Relaxed structures from a DFT study of the gas-phase protolysis MoH2Cp2 + N2H4 → MoH(NH2NH)Cp2 + H2

They can include metastable forms and fragments. Learned potentials proposed many of the starting structures.

A free molecule (10 C, 14 H, 1 Mo and 2 N atoms, singlet), relaxed in ωB97X-D3(BJ):
27
pbc="F F F"
Mo -0.183 0.064 -0.216
C 0.95 1.489 1.216
H 1.623 1.176 2.013
C -0.414 1.831 1.352
H -1.006 1.714 2.258
C -0.92 2.241 0.095
H -1.942 2.553 -0.107
C 0.15 2.2 -0.855
H 0.095 2.518 -1.894
C 1.305 1.738 -0.157
H 2.306 1.653 -0.572
C -0.084 -2.29 -0.597
H -0.65 -2.965 0.04
C 1.209 -1.793 -0.323
H 1.867 -2.111 0.484
C 1.523 -0.856 -1.371
H 2.478 -0.353 -1.497
C 0.406 -0.755 -2.248
H 0.339 -0.164 -3.159
C -0.599 -1.645 -1.744
H -1.582 -1.81 -2.178
H -1.705 0.247 -0.858
N -1.38 -0.742 1.23
H -2.328 -0.418 1.337
N -0.881 -1.084 2.512
H -0.139 -0.442 2.786
H -0.437 -1.997 2.454

The products' complex (10 C, 16 H, 1 Mo and 2 N atoms, singlet), relaxed in ωB97X-D3(BJ):
29
pbc="F F F"
Mo 0.049 0.024 -0.562
C -0.872 -2.041 0.091
H -1.78 -2.042 0.694
C 0.412 -1.923 0.648
H 0.634 -1.89 1.712
C 1.341 -1.809 -0.441
H 2.423 -1.765 -0.342
C 0.619 -1.829 -1.674
H 1.036 -1.827 -2.679
C -0.768 -1.957 -1.328
H -1.593 -2.024 -2.035
C 2.066 0.968 -0.257
H 2.987 0.393 -0.202
C 1.276 1.381 0.868
H 1.42 1.111 1.912
C 0.228 2.176 0.374
H -0.583 2.542 1.003
C 0.322 2.231 -1.047
H -0.344 2.779 -1.711
C 1.483 1.49 -1.453
H 1.877 1.413 -2.464
H -0.826 0.345 -1.944
H 0.247 -0.314 3.819
N -1.879 0.372 1.708
H -2.834 0.606 2.001
H -0.279 -0.142 3.281
N -1.909 0.478 0.274
H -2.579 -0.148 -0.176
H -2.174 1.403 -0.069
